Relaxed surfaces of CaMnTeO6 (P312)

Miller indices refer to the conventional cell with roughly a = 5.1 Å, c = 5.1 Å. A slab's termination, or an adsorbate's site, needn't be the most stable one. Unless it was free, the lattice is the bulk crystal's, which may come from another functional.

A (0001) slab (12 Ca, 12 Mn, 72 O and 12 Te atoms), relaxed in r2SCAN+U with the first 36 atoms held:
108
Lattice="8.7483 0 0 0 10.1017 0 0 0 28.7236" pbc="T T F"
O 2.755 1.575 12.567
O 6.007 1.598 12.567
O 8.735 1.878 12.567
O 1.633 4.124 12.567
O 7.129 4.101 12.567
O 4.361 4.403 12.567
O 2.755 6.626 12.567
O 6.007 6.649 12.567
O 8.735 6.928 12.567
O 1.633 9.175 12.567
O 7.129 9.151 12.567
O 4.361 9.454 12.567
Mn 2.916 0 13.628
Te 5.832 0 13.628
Te 1.458 2.525 13.628
Mn 7.29 2.525 13.628
Mn 2.916 5.051 13.628
Te 5.832 5.051 13.628
Te 1.458 7.576 13.628
Mn 7.29 7.576 13.628
O 4.361 0.648 14.69
O 1.633 0.927 14.69
O 7.129 0.95 14.69
O 8.735 3.173 14.69
O 2.755 3.476 14.69
O 6.007 3.453 14.69
O 4.361 5.699 14.69
O 1.633 5.978 14.69
O 7.129 6.001 14.69
O 8.735 8.224 14.69
O 2.755 8.527 14.69
O 6.007 8.503 14.69
Ca 0 0 16.157
Ca 4.374 2.525 16.157
Ca 0 5.051 16.157
Ca 4.374 7.576 16.157
O 2.727 1.559 7.501
O 6.036 1.622 7.511
O 8.671 1.923 7.469
O 1.636 4.146 7.523
O 7.144 4.071 7.536
O 4.326 4.442 7.503
O 2.727 6.61 7.501
O 6.036 6.672 7.511
O 8.671 6.974 7.469
O 7.144 9.122 7.536
O 1.636 9.197 7.523
O 4.326 9.493 7.503
Mn 2.93 0.039 8.509
Te 5.832 5.041 8.514
Mn 2.93 5.09 8.509
Te 5.832 10.092 8.514
Mn 7.261 2.524 8.566
Te 1.511 2.584 8.576
Te 1.511 7.635 8.576
Mn 7.261 7.575 8.566
O 4.364 0.667 9.613
O 1.589 0.953 9.599
O 7.099 0.952 9.643
O 8.747 3.156 9.631
O 6.011 3.458 9.642
O 4.364 5.718 9.613
O 1.589 6.003 9.599
O 7.099 6.003 9.643
O 8.747 8.207 9.631
O 6.011 8.509 9.642
O 2.778 3.508 9.666
O 2.778 8.559 9.667
Ca 8.737 0.002 11.01
Ca 4.388 2.523 11.03
Ca 8.737 5.053 11.01
Ca 4.388 7.574 11.03
O 4.528 4.321 17.575
O 4.528 9.372 17.576
O 5.995 1.623 17.68
O 2.764 1.732 17.749
O 5.995 6.674 17.68
O 2.764 6.783 17.749
O 1.375 4.185 17.9
O 1.375 9.235 17.9
O 0.091 1.612 17.999
O 7.351 4.232 17.972
O 0.091 6.663 17.999
O 7.351 9.282 17.972
Mn 2.895 0.029 18.663
Te 5.789 0.036 18.702
Mn 2.895 5.08 18.663
Te 5.789 5.087 18.702
Te 1.48 2.541 18.9
Mn 7.221 2.558 18.891
Te 1.48 7.592 18.9
Mn 7.221 7.609 18.891
O 4.326 0.636 19.75
O 4.326 5.687 19.749
O 2.702 3.649 19.906
O 2.702 8.7 19.906
Ca 0.017 0.11 19.983
O 6.82 1.099 20.006
O 5.93 3.65 19.982
Ca 0.018 5.161 19.983
O 6.82 6.15 20.006
O 5.93 8.701 19.982
O 0.009 3.007 20.092
O 0.009 8.057 20.092
O 1.895 1.222 20.207
O 1.895 6.273 20.207
Ca 4.286 2.476 20.783
Ca 4.286 7.527 20.783

A (10-13) slab (16 Ca, 16 Mn, 96 O and 16 Te atoms, net moment 1 μB), relaxed in r2SCAN+U with the first 68 atoms held:
144
Lattice="10.1017 0 0 -2.5254 14.0631 0 0 0 29.1759" pbc="T T F"
O 3.453 1.267 11.846
O 8.503 1.267 11.846
Mn 0 4.533 11.966
Mn 5.051 4.533 11.966
O 1.878 7.648 12.029
O 6.928 7.648 12.029
Ca 2.525 12.245 12.229
Ca 7.576 12.245 12.229
O 0.648 2.803 12.437
O 5.699 2.803 12.437
Te 2.525 5.893 12.491
Te 7.576 5.893 12.491
O -0.95 9.147 12.607
O 4.101 9.147 12.607
O 3.476 4.302 13.015
O 8.527 4.302 13.015
O 1.598 10.194 13.01
O 6.649 10.194 13.01
O 0.927 5.349 13.418
O 5.978 5.349 13.418
Mn 2.525 8.615 13.539
Mn 7.576 8.615 13.539
O -0.648 11.73 13.602
O 4.403 11.73 13.602
Ca 2.525 2.263 13.802
Ca 7.576 2.263 13.802
O 3.173 6.885 14.01
O 8.224 6.885 14.01
Te 0 9.975 14.064
Te 5.051 9.975 14.064
O 1.575 13.228 14.18
O 6.626 13.228 14.18
O 1.598 0.212 14.583
O 6.649 0.212 14.583
O 0.95 8.383 14.588
O 6.001 8.383 14.588
O -1.598 9.43 14.991
O 3.453 9.43 14.991
Mn 0 12.696 15.112
Mn 5.051 12.696 15.112
O 4.403 1.748 15.175
O 9.454 1.748 15.175
Ca 0 6.345 15.374
Ca 5.051 6.345 15.374
O 0.648 10.966 15.583
O 5.699 10.966 15.583
Te 2.525 14.057 15.637
Te 7.576 14.057 15.637
O 1.575 3.247 15.753
O 6.626 3.247 15.753
O 4.124 4.294 16.156
O 9.175 4.294 16.156
O -1.575 12.465 16.161
O 3.476 12.465 16.161
O 0.927 13.512 16.564
O 5.978 13.512 16.564
Mn 0 2.715 16.685
Mn 5.051 2.715 16.685
O 1.878 5.83 16.748
O 6.928 5.83 16.748
Ca 2.525 10.426 16.947
Ca 7.576 10.426 16.947
O 0.648 0.985 17.156
O 5.699 0.985 17.156
Te 2.525 4.075 17.209
Te 7.576 4.075 17.209
O -0.95 7.328 17.326
O 4.101 7.328 17.326
O 4.066 10.501 7.935
O -0.887 10.79 7.928
O 6.63 11.576 8.002
Ca 2.394 13.719 7.98
O 1.692 11.689 8.215
O 4.466 13.268 8.492
Ca 7.578 13.422 8.714
O -0.313 13.486 8.678
Mn 7.738 10.197 8.975
Mn 2.656 10.111 9.088
Te 5.093 11.548 9.136
O 8.296 8.643 9.307
Te 0.129 11.639 9.283
O 4.065 1.07 9.426
O 9.055 1.189 9.363
O 3.055 8.522 9.427
Ca 7.568 3.904 9.462
O 6.54 1.99 9.693
O 1.552 1.932 9.811
O 6.041 10.026 9.873
O 0.93 10.08 10.009
O -1.634 11.46 10.159
Mn 2.545 0.437 10.333
Mn 7.527 0.414 10.252
O 3.539 11.22 10.282
O -0.633 3.581 10.435
O 4.489 3.607 10.427
O 5.904 12.727 10.476
Ca -0.024 8.13 10.756
Ca 4.953 8.177 10.76
O 0.74 12.742 10.753
Te -0.018 1.819 10.925
Te 5.019 1.851 10.914
O 1.523 5.114 11.049
O 6.617 5.106 11.001
O 0.87 0.085 11.203
O 5.936 0.182 11.282
O -0.966 6.077 11.369
O 4.142 6.108 11.445
O 3.483 2.469 17.711
O 8.529 2.466 17.709
O 1.594 8.427 17.729
O 6.615 8.427 17.746
O 0.952 3.441 18.112
O 5.997 3.445 18.109
Mn 2.528 6.778 18.306
Mn 7.559 6.776 18.274
O -0.735 9.926 18.336
O 4.313 9.93 18.385
Ca 2.603 0.505 18.496
Ca 7.606 0.505 18.488
O 3.147 5.083 18.73
O 8.187 5.089 18.721
O 6.549 11.433 18.749
Te 0.017 8.166 18.787
Te 5.02 8.156 18.81
O 1.498 11.39 18.778
O 4.094 12.536 19.207
O -0.959 12.582 19.243
O 0.98 6.624 19.331
O 6.061 6.665 19.396
O 3.442 7.599 19.711
O 8.505 7.6 19.706
Mn -0.055 10.925 19.82
Mn 4.969 10.957 19.838
O 4.507 0.002 19.931
O 9.508 0.056 19.918
Te 7.449 12.369 20.099
Te 2.41 12.305 20.158
O 5.653 9.247 20.33
O 0.433 9.228 20.364
O -1.639 10.907 20.9
O 3.474 10.948 20.964
Ca 7.623 8.856 21.232
O 0.889 11.814 21.188
O 5.998 11.818 21.199
